Relaxed crystal structures

La8Ir8O23(CO) (Pm), no spin, relaxed in r2SCAN:
{"group": "Pm", "cell": {"a": 8.047, "b": 7.995, "c": 8.009, "beta": 93.75}, "sites": [["La", "1a", 0.2745, 0, 0.203], ["La", "1a", 0.7788, 0, 0.6909], ["La", "1a", 0.276, 0, 0.7237], ["La", "1a", 0.822, 0, 0.2361], ["La", "1b", 0.6969, 0.5, 0.2711], ["La", "1b", 0.2051, 0.5, 0.7774], ["La", "1b", 0.717, 0.5, 0.7985], ["La", "1b", 0.2189, 0.5, 0.2865], ["Ir", "2c", -0.0049, 0.2476, -0.0063], ["Ir", "2c", 0.491, 0.2505, 0.4969], ["Ir", "2c", 0.492, 0.2375, 0.0017], ["Ir", "2c", -0.0053, 0.2535, 0.4946], ["C", "1a", 0.5514, 0, 1.0031], ["O", "1a", 0.7023, 0, 0.9609], ["O", "1a", 0.0401, 0, 0.5375], ["O", "1a", 1.005, 0, 0.9206], ["O", "1a", 0.426, 0, 0.4626], ["O", "1b", 0.0437, 0.5, 0.0401], ["O", "1b", 0.5564, 0.5, 0.5348], ["O", "1b", 0.4579, 0.5, 0.9526], ["O", "1b", 0.9561, 0.5, 0.4305], ["O", "2c", 0.4305, 0.2932, 0.2417], ["O", "2c", 0.939, 0.3044, 0.7401], ["O", "2c", 0.7489, 0.3024, 0.0567], ["O", "2c", 0.2469, 0.3048, 0.5516], ["O", "2c", 0.241, 0.2155, 0.9313], ["O", "2c", 0.7374, 0.2005, 0.4383], ["O", "2c", 0.5555, 0.2108, 0.7491], ["O", "2c", 0.0568, 0.1995, 0.249]]}

La8Ir8O23(CO) (P1), no spin, relaxed in r2SCAN:
{"group": "P1", "cell": {"a": 8.081, "b": 8.051, "c": 7.99, "alpha": 91.04, "beta": 93.57, "gamma": 90.65}, "sites": [["La", "1a", 0.2745, 0, 0.215], ["La", "1a", 0.7773, -0.013, 0.7356], ["La", "1a", 0.2928, -0.0213, 0.7331], ["La", "1a", 0.8395, -0.0297, 0.2548], ["La", "1a", 0.7157, 0.4743, 0.2794], ["La", "1a", 0.2093, 0.4822, 0.7832], ["La", "1a", 0.7291, 0.4901, 0.7924], ["La", "1a", 0.2349, 0.481, 0.3084], ["Ir", "1a", 0.0053, 0.2404, 0.0087], ["Ir", "1a", 0.014, 0.7327, 0.0142], ["Ir", "1a", 0.5001, 0.2285, 0.4978], ["Ir", "1a", 0.5047, 0.7286, 0.5067], ["Ir", "1a", 0.5016, 0.2297, -0.0071], ["Ir", "1a", 0.5102, 0.7307, 0.0181], ["Ir", "1a", 0.0023, 0.2362, 0.5117], ["Ir", "1a", 0.0077, 0.7313, 0.5148], ["C", "1a", 0.5914, 0.0158, 1.0253], ["O", "1a", 0.5552, 0.9406, 0.1664], ["O", "1a", 0.0358, -0.0143, 0.572], ["O", "1a", 0.969, -0.0158, 0.9715], ["O", "1a", 0.4313, -0.0237, 0.477], ["O", "1a", 0.0717, 0.4872, 0.0502], ["O", "1a", 0.5657, 0.4788, 0.5367], ["O", "1a", 0.4686, 0.5008, 0.9317], ["O", "1a", 0.968, 0.4831, 0.4511], ["O", "1a", 0.4422, 0.2776, 0.2406], ["O", "1a", 0.4616, 0.6555, 0.2529], ["O", "1a", 0.9464, 0.2881, 0.7568], ["O", "1a", 0.9524, 0.6843, 0.76], ["O", "1a", 0.7596, 0.3056, 0.0416], ["O", "1a", 0.7659, 0.6809, 0.0705], ["O", "1a", 0.2573, 0.2823, 0.5637], ["O", "1a", 0.26, 0.6797, 0.5686], ["O", "1a", 0.2492, 0.1928, 0.9416], ["O", "1a", 0.2586, 0.7885, 0.9633], ["O", "1a", 0.7468, 0.1829, 0.4454], ["O", "1a", 0.7527, 0.7831, 0.4636], ["O", "1a", 0.5642, 0.1929, 0.7456], ["O", "1a", 0.5594, 0.7845, 0.7603], ["O", "1a", 0.0633, 0.1943, 0.265], ["O", "1a", 0.0788, 0.7774, 0.2714]]}

LaIrO3 (Pnma), relaxed in r2SCANh:
{"group": "Pnma", "cell": {"a": 5.859, "b": 7.916, "c": 5.45}, "sites": [["La", "4c", 0.0689, 0.25, 0.4792], ["Ir", "4a", 0, 0, 0], ["O", "4c", 0.4704, 0.25, 0.6026], ["O", "8d", 0.1985, 0.5508, 0.6887]]}
